Relaxed structures from a DFT study of interstitial N at the 90° Shockley partial in Si (Fd-3m)

They can include metastable forms and reference structures, such as a clean host or a free molecule. Learned potentials proposed many of the starting structures, and made any amorphous part.

The defect in the dipole's cell (NSi576, charge +1), relaxed in r2SCAN with forces of up to 0.12 eV/Å left:
577
Lattice="18.8433 -18.9121 -0.0004 21.0148 18.9121 -0.0003 0 0 15.3992" pbc="T T T"
Si 16.45 -12.987 0.04
Si 23.077 -12.997 0.046
Si 18.667 -12.203 0.036
Si 25.25 -12.17 0.042
Si 11.928 -9.838 0.027
Si 18.634 -9.843 -0.001
Si 7.473 -6.648 0.047
Si 9.704 -5.78 0.044
Si 30.715 5.802 0.034
Si 32.946 6.675 0.038
Si 26.256 9.06 0.004
Si 28.494 9.865 0.03
Si 15.156 12.176 0.014
Si 21.75 12.212 0.027
Si 17.331 13.004 0.019
Si 23.965 12.999 0.041
Si 21 -16.153 0.092
Si 16.546 -15.349 0.073
Si 9.693 -3.366 0.065
Si 5.061 -2.746 0.1
Si 35.344 2.763 0.082
Si 8.648 2.895 0.128
Si 30.718 3.382 0.052
Si 4.335 3.564 0.098
Si 17.224 15.357 0.059
Si 23.864 15.359 0.078
Si 19.403 16.164 0.071
Si 37.894 -0.396 0.152
Si 2.47 0.402 0.176
Si 35.606 0.394 0.195
Si 4.729 -0.392 0.251
Si 9.091 0.618 0.532
N 30.672 -0.239 1.228
Si 11.362 0.627 1.428
Si 28.988 -0.578 1.673
Si 15.752 -0.394 1.7
Si 26.428 -3.601 1.848
Si 13.149 -3.469 1.826
Si 19.89 -3.544 1.848
Si 28.641 -2.901 1.845
Si 15.451 -2.738 1.827
Si 22.368 -0.387 1.817
Si 18.016 0.395 1.77
Si 24.603 0.416 1.806
Si 18.291 2.744 1.825
Si 11.777 2.909 1.788
Si 20.527 3.548 1.844
Si 13.993 3.592 1.809
Si 14.054 5.931 1.847
Si 15.289 -9.835 1.926
Si 21.941 -9.849 1.924
Si 28.516 -9.808 1.876
Si 17.522 -9.055 1.918
Si 24.137 -9.046 1.918
Si 30.73 -6.814 1.881
Si 17.554 -6.692 1.882
Si 24.156 -6.702 1.886
Si 19.785 -5.903 1.88
Si 26.361 -5.938 1.868
Si 32.879 -5.937 1.921
Si 13.085 -5.848 1.879
Si 32.804 -3.583 1.946
Si 22.121 -2.74 1.851
Si 24.959 2.757 1.862
Si 27.257 3.505 1.881
Si 20.633 5.908 1.875
Si 27.333 5.88 1.907
Si 16.259 6.701 1.866
Si 22.866 6.7 1.888
Si 9.684 6.79 1.867
Si 16.278 9.046 1.896
Si 22.898 9.063 1.918
Si 11.904 9.787 1.877
Si 25.129 9.849 1.932
Si 18.474 9.854 1.91
Si 18.432 12.21 1.941
Si 17.685 -16.141 2.003
Si 19.884 -15.351 2.007
Si 13.08 -13.008 1.968
Si 19.781 -12.995 1.966
Si 15.309 -12.207 1.957
Si 21.979 -12.203 1.964
Si 10.813 -9.016 1.954
Si 10.826 -6.612 1.957
Si 6.315 -5.882 1.976
Si 6.24 -3.511 2.012
Si 34.948 -2.744 1.979
Si 8.463 -2.646 2.026
Si 31.928 2.694 2.015
Si 5.436 2.767 2.031
Si 34.164 3.532 1.997
Si 7.567 3.655 2.041
Si 7.505 5.986 1.972
Si 29.595 6.637 1.955
Si 29.609 9.042 1.955
Si 25.104 12.22 1.961
Si 20.631 13.002 1.954
Si 20.52 15.359 1.989
Si 22.719 16.151 2.006
Si 1.387 -0.403 2.085
Si 34.352 -0.437 2.05
Si 38.983 0.408 2.063
Si 5.801 0.421 2.199
Si 31.937 0.33 2.311
Si 8.082 -0.31 2.39
Si 12.383 -0.303 3.424
Si 27.971 0.34 3.602
Si 14.68 0.405 3.604
Si 12.027 -2.642 3.743
Si 19.071 -0.399 3.717
Si 25.704 -0.404 3.684
Si 21.316 0.413 3.744
Si 15.003 2.749 3.727
Si 10.774 3.755 3.739
Si 18.632 -9.844 3.848
Si 25.221 -9.832 3.846
Si 20.847 -9.053 3.843
Si 27.418 -9.059 3.803
Si 14.168 -9.041 3.847
Si 14.196 -6.661 3.809
Si 20.877 -6.695 3.809
Si 27.418 -6.741 3.794
Si 29.636 -6.067 3.792
Si 16.45 -5.899 3.802
Si 23.09 -5.895 3.805
Si 29.637 -3.763 3.776
Si 16.549 -3.537 3.762
Si 23.191 -3.539 3.775
Si 18.809 -2.751 3.769
Si 25.411 -2.752 3.761
Si 28.382 2.682 3.799
Si 21.605 2.762 3.775
Si 17.226 3.537 3.755
Si 23.864 3.556 3.79
Si 17.327 5.894 3.788
Si 23.97 5.917 3.816
Si 10.78 6.059 3.779
Si 13.001 6.73 3.779
Si 19.542 6.696 3.804
Si 26.222 6.689 3.834
Si 13.002 9.048 3.8
Si 19.57 9.056 3.831
Si 15.19 9.847 3.815
Si 21.785 9.848 3.847
Si 15.149 12.188 3.835
Si 21.003 -16.152 3.936
Si 16.54 -15.352 3.918
Si 16.446 -12.99 3.885
Si 23.079 -12.995 3.894
Si 18.663 -12.205 3.883
Si 25.253 -12.164 3.89
Si 11.928 -9.837 3.878
Si 7.474 -6.648 3.896
Si 9.705 -5.78 3.894
Si 9.695 -3.366 3.915
Si 31.748 -2.855 3.926
Si 5.06 -2.747 3.947
Si 35.539 0.387 3.948
Si 35.336 2.76 3.92
Si 30.713 3.413 3.916
Si 4.337 3.565 3.944
Si 30.71 5.821 3.899
Si 32.945 6.677 3.892
Si 26.254 9.066 3.858
Si 28.493 9.866 3.879
Si 21.749 12.209 3.875
Si 17.326 13.009 3.863
Si 23.965 12.996 3.89
Si 17.217 15.364 3.898
Si 23.862 15.356 3.924
Si 19.394 16.167 3.909
Si 37.848 -0.396 3.952
Si 2.469 0.402 4.011
Si 8.648 2.895 3.978
Si 4.729 -0.393 4.096
Si 31.247 -0.595 4.408
Si 9.093 0.618 4.381
Si 11.363 0.628 5.276
Si 29.032 -0.625 5.41
Si 15.751 -0.394 5.561
Si 18.016 0.394 5.64
Si 24.669 0.409 5.632
Si 11.777 2.909 5.638
Si 28.519 -9.804 5.724
Si 30.736 -6.796 5.72
Si 17.558 -6.688 5.732
Si 24.156 -6.702 5.733
Si 19.791 -5.899 5.73
Si 26.361 -5.937 5.714
Si 13.085 -5.847 5.73
Si 26.417 -3.601 5.691
Si 13.149 -3.468 5.678
Si 19.9 -3.54 5.697
Si 28.627 -2.915 5.677
Si 15.45 -2.738 5.681
Si 22.135 -2.736 5.698
Si 22.413 -0.386 5.657
Si 18.291 2.743 5.681
Si 24.973 2.756 5.708
Si 20.527 3.548 5.706
Si 27.268 3.504 5.726
Si 13.993 3.593 5.66
Si 14.054 5.93 5.7
Si 20.634 5.908 5.729
Si 16.258 6.706 5.711
Si 22.867 6.698 5.747
Si 9.686 6.793 5.715
Si 16.276 9.053 5.736
Si 11.903 9.801 5.722
Si 17.689 -16.14 5.843
Si 13.092 -13.001 5.817
Si 19.781 -12.994 5.812
Si 15.319 -12.2 5.806
Si 21.98 -12.202 5.811
Si 15.294 -9.83 5.775
Si 21.942 -9.848 5.772
Si 17.526 -9.05 5.768
Si 10.813 -9.012 5.804
Si 24.138 -9.045 5.766
Si 10.826 -6.609 5.808
Si 32.913 -5.982 5.778
Si 6.315 -5.882 5.825
Si 32.857 -3.651 5.813
Si 34.981 -2.754 5.841
Si 34.18 3.54 5.841
Si 27.336 5.88 5.757
Si 7.506 5.989 5.821
Si 29.592 6.653 5.812
Si 22.899 9.062 5.771
Si 29.607 9.053 5.808
Si 25.13 9.847 5.788
Si 18.474 9.854 5.756
Si 18.432 12.209 5.782
Si 25.105 12.219 5.813
Si 20.63 13.005 5.799
Si 20.52 15.362 5.829
Si 19.888 -15.35 5.851
Si 6.241 -3.511 5.859
Si 8.463 -2.646 5.874
Si 1.379 -0.402 5.913
Si 38.97 0.406 5.869
Si 31.958 2.686 5.861
Si 5.436 2.768 5.88
Si 7.566 3.658 5.889
Si 22.72 16.153 5.85
Si 34.609 -0.405 5.971
Si 5.803 0.422 6.042
Si 8.083 -0.31 6.237
Si 32.343 0.347 6.188
Si 12.374 -0.302 7.274
Si 28.07 0.324 7.409
Si 25.779 -0.397 7.522
Si 14.668 0.406 7.455
Si 27.423 -6.736 7.639
Si 29.642 -6.06 7.636
Si 29.651 -3.756 7.612
Si 16.556 -3.534 7.612
Si 23.204 -3.529 7.625
Si 18.819 -2.747 7.619
Si 25.426 -2.74 7.609
Si 12.023 -2.642 7.594
Si 19.11 -0.399 7.574
Si 21.38 0.404 7.604
Si 14.999 2.748 7.578
Si 28.41 2.672 7.633
Si 21.623 2.758 7.63
Si 17.222 3.539 7.603
Si 23.886 3.54 7.647
Si 10.773 3.756 7.588
Si 17.325 5.895 7.632
Si 10.779 6.06 7.629
Si 12.998 6.738 7.629
Si 12.999 9.058 7.649
Si 16.461 -12.977 7.734
Si 23.081 -12.992 7.742
Si 18.676 -12.195 7.733
Si 25.255 -12.162 7.739
Si 11.932 -9.832 7.726
Si 18.64 -9.835 7.697
Si 25.224 -9.828 7.695
Si 27.421 -9.055 7.651
Si 14.172 -9.036 7.696
Si 20.855 -9.046 7.692
Si 14.199 -6.657 7.659
Si 20.885 -6.687 7.658
Si 7.471 -6.644 7.747
Si 16.455 -5.896 7.651
Si 23.1 -5.886 7.654
Si 9.703 -5.779 7.744
Si 30.735 3.414 7.75
Si 30.723 5.825 7.74
Si 23.978 5.906 7.672
Si 19.539 6.699 7.653
Si 26.231 6.672 7.693
Si 32.955 6.684 7.738
Si 19.571 9.058 7.678
Si 26.257 9.057 7.714
Si 15.197 9.831 7.67
Si 21.785 9.852 7.695
Si 28.491 9.872 7.732
Si 15.168 12.164 7.696
Si 21.751 12.212 7.72
Si 17.342 12.997 7.716
Si 23.965 13 7.738
Si 21.003 -16.15 7.784
Si 16.567 -15.336 7.764
Si 9.692 -3.365 7.765
Si 31.789 -2.901 7.753
Si 5.062 -2.746 7.793
Si 37.972 -0.392 7.831
Si 2.469 0.404 7.845
Si 35.732 0.422 7.838
Si 35.372 2.776 7.768
Si 8.645 2.896 7.827
Si 4.337 3.567 7.793
Si 17.243 15.348 7.751
Si 23.865 15.36 7.77
Si 19.421 16.161 7.767
Si 4.728 -0.391 7.934
Si 31.361 -0.625 8.136
Si 9.085 0.618 8.232
Si 11.355 0.627 9.127
Si 29.166 -0.617 9.231
Si 15.75 -0.394 9.403
Si 26.442 -3.585 9.535
Si 13.149 -3.467 9.527
Si 19.908 -3.536 9.547
Si 28.658 -2.892 9.516
Si 15.451 -2.737 9.528
Si 22.148 -2.734 9.55
Si 22.491 -0.392 9.527
Si 18.014 0.397 9.476
Si 24.797 0.386 9.518
Si 18.29 2.747 9.527
Si 11.774 2.907 9.487
Si 13.989 3.592 9.509
Si 20.528 3.551 9.549
Si 14.053 5.93 9.547
Si 15.301 -9.821 9.624
Si 21.949 -9.841 9.622
Si 28.518 -9.802 9.573
Si 17.533 -9.044 9.617
Si 24.146 -9.037 9.615
Si 30.731 -6.786 9.575
Si 17.564 -6.682 9.581
Si 24.167 -6.692 9.582
Si 32.919 -6 9.631
Si 19.797 -5.895 9.579
Si 26.375 -5.924 9.561
Si 13.086 -5.846 9.579
Si 25.007 2.741 9.569
Si 27.309 3.458 9.588
Si 20.632 5.911 9.576
Si 27.356 5.852 9.615
Si 16.261 6.694 9.561
Si 22.865 6.7 9.592
Si 9.684 6.794 9.565
Si 16.286 9.034 9.586
Si 22.897 9.065 9.619
Si 11.9 9.808 9.574
Si 18.479 9.848 9.607
Si 25.128 9.851 9.636
Si 18.446 12.202 9.635
Si 17.701 -16.131 9.698
Si 19.898 -15.342 9.704
Si 13.108 -12.984 9.664
Si 19.79 -12.987 9.664
Si 15.333 -12.189 9.655
Si 21.987 -12.195 9.662
Si 10.816 -9.01 9.653
Si 10.827 -6.608 9.657
Si 6.313 -5.879 9.677
Si 32.867 -3.67 9.656
Si 6.237 -3.508 9.711
Si 35.001 -2.77 9.687
Si 8.46 -2.645 9.725
Si 39.051 0.424 9.743
Si 31.994 2.713 9.683
Si 5.433 2.768 9.73
Si 34.211 3.561 9.684
Si 7.564 3.657 9.739
Si 7.505 5.989 9.671
Si 29.602 6.653 9.655
Si 29.61 9.053 9.655
Si 25.102 12.222 9.662
Si 20.642 13 9.651
Si 20.539 15.355 9.684
Si 22.734 16.154 9.703
Si 1.429 -0.396 9.774
Si 34.729 -0.415 9.79
Si 5.788 0.42 9.895
Si 32.487 0.386 9.858
Si 8.073 -0.31 10.087
Si 12.374 -0.303 11.122
Si 14.67 0.406 11.3
Si 12.024 -2.643 11.443
Si 19.098 -0.398 11.405
Si 25.943 -0.43 11.431
Si 28.393 0.267 11.384
Si 21.361 0.407 11.422
Si 14.999 2.749 11.426
Si 10.771 3.754 11.437
Si 18.642 -9.833 11.547
Si 25.227 -9.822 11.545
Si 14.176 -9.032 11.545
Si 20.857 -9.045 11.542
Si 27.427 -9.045 11.501
Si 14.201 -6.654 11.508
Si 20.888 -6.686 11.507
Si 27.427 -6.721 11.492
Si 29.648 -6.026 11.494
Si 16.456 -5.894 11.5
Si 23.105 -5.887 11.504
Si 29.635 -3.708 11.484
Si 16.555 -3.533 11.459
Si 23.213 -3.529 11.474
Si 18.818 -2.747 11.465
Si 25.445 -2.749 11.464
Si 28.483 2.655 11.512
Si 21.621 2.76 11.47
Si 17.222 3.54 11.454
Si 23.885 3.545 11.483
Si 17.324 5.897 11.488
Si 23.976 5.91 11.513
Si 10.777 6.058 11.477
Si 12.997 6.733 11.476
Si 19.539 6.699 11.503
Si 26.23 6.676 11.529
Si 13 9.053 11.495
Si 19.57 9.058 11.533
Si 15.205 9.808 11.513
Si 21.784 9.851 11.547
Si 15.184 12.133 11.536
Si 21.004 -16.148 11.64
Si 16.569 -15.331 11.619
Si 16.465 -12.972 11.586
Si 23.082 -12.99 11.594
Si 18.679 -12.192 11.584
Si 25.257 -12.157 11.59
Si 11.938 -9.824 11.576
Si 7.471 -6.646 11.597
Si 9.703 -5.779 11.594
Si 9.692 -3.365 11.614
Si 31.801 -2.889 11.587
Si 5.061 -2.745 11.65
Si 35.375 2.785 11.621
Si 30.773 3.44 11.587
Si 4.339 3.569 11.646
Si 30.739 5.842 11.581
Si 32.968 6.695 11.587
Si 26.257 9.06 11.556
Si 28.493 9.868 11.58
Si 21.751 12.212 11.578
Si 17.349 12.988 11.564
Si 23.965 13.001 11.591
Si 17.258 15.34 11.6
Si 23.864 15.361 11.628
Si 19.43 16.162 11.612
Si 38.003 -0.387 11.669
Si 2.47 0.405 11.725
Si 35.779 0.436 11.682
Si 8.644 2.895 11.677
Si 31.623 -0.571 11.768
Si 4.728 -0.391 11.802
Si 9.084 0.617 12.08
Si 11.356 0.627 12.975
Si 15.749 -0.394 13.249
Si 22.446 -0.39 13.334
Si 18.014 0.396 13.318
Si 24.727 0.394 13.303
Si 11.774 2.908 13.336
Si 28.516 -9.806 13.422
Si 30.73 -6.795 13.42
Si 17.562 -6.684 13.43
Si 24.153 -6.707 13.436
Si 19.795 -5.897 13.427
Si 26.357 -5.948 13.421
Si 13.085 -5.847 13.429
Si 26.402 -3.616 13.404
Si 13.148 -3.468 13.376
Si 19.904 -3.539 13.393
Si 28.611 -2.955 13.433
Si 15.45 -2.738 13.376
Si 22.143 -2.737 13.393
Si 18.29 2.745 13.375
Si 24.996 2.745 13.4
Si 20.527 3.55 13.393
Si 27.296 3.48 13.414
Si 13.99 3.592 13.358
Si 14.053 5.931 13.397
Si 20.633 5.909 13.425
Si 27.349 5.865 13.448
Si 16.258 6.702 13.418
Si 22.866 6.7 13.439
Si 9.684 6.791 13.414
Si 16.279 9.046 13.45
Si 11.899 9.801 13.417
Si 13.108 -12.981 13.517
Si 19.782 -12.993 13.516
Si 15.332 -12.188 13.507
Si 21.981 -12.202 13.514
Si 15.301 -9.821 13.475
Si 21.941 -9.849 13.473
Si 10.815 -9.013 13.503
Si 17.532 -9.045 13.468
Si 24.137 -9.049 13.467
Si 10.826 -6.61 13.507
Si 32.929 -6.036 13.454
Si 6.315 -5.881 13.527
Si 32.887 -3.723 13.469
Si 34.995 -2.773 13.517
Si 29.136 -0.686 13.539
Si 31.983 2.743 13.531
Si 34.208 3.567 13.543
Si 7.505 5.988 13.521
Si 29.602 6.644 13.502
Si 29.611 9.047 13.504
Si 22.898 9.064 13.468
Si 25.129 9.849 13.482
Si 18.475 9.851 13.461
Si 18.438 12.205 13.494
Si 25.104 12.221 13.512
Si 20.634 13.004 13.506
Si 20.526 15.36 13.542
Si 17.689 -16.138 13.555
Si 19.888 -15.349 13.558
Si 6.24 -3.51 13.563
Si 8.462 -2.645 13.576
Si 1.396 -0.399 13.646
Si 34.728 -0.411 13.582
Si 32.521 0.437 13.632
Si 38.997 0.412 13.631
Si 5.434 2.768 13.582
Si 7.565 3.657 13.59
Si 22.724 16.154 13.559
Si 5.799 0.422 13.751
Si 8.08 -0.31 13.941
Si 31.092 -0.745 14.996
Si 12.376 -0.303 14.971
Si 14.672 0.406 15.149
Si 19.093 -0.4 15.248
Si 27.874 0.338 15.248
Si 27.407 -6.758 15.345
Si 16.452 -5.898 15.35
Si 29.629 -3.815 15.344
Si 16.552 -3.536 15.308
Si 23.183 -3.543 15.331
Si 31.763 -2.955 15.33
Si 25.4 -2.762 15.327
Si 18.815 -2.75 15.313
Si 12.025 -2.643 15.293
Si 25.644 -0.412 15.286
Si 21.353 0.407 15.262
Si 15 2.748 15.275
Si 21.617 2.759 15.315
Si 17.223 3.538 15.302
Si 23.879 3.546 15.325
Si 10.774 3.756 15.287
Si 17.325 5.894 15.337
Si 10.779 6.06 15.328
Si 12.998 6.735 15.326
Si 12.999 9.055 15.345
Si 25.216 -9.839 15.397
Si 20.849 -9.053 15.393
Si 27.413 -9.073 15.353
Si 14.168 -9.041 15.396
Si 14.197 -6.661 15.358
Si 20.876 -6.696 15.359
Si 29.628 -6.108 15.355
Si 23.089 -5.898 15.357
Si 28.373 2.668 15.36
Si 23.976 5.91 15.359
Si 19.54 6.698 15.352
Si 26.229 6.679 15.374
Si 19.57 9.057 15.383
Si 15.193 9.839 15.378
Si 21.784 9.851 15.396
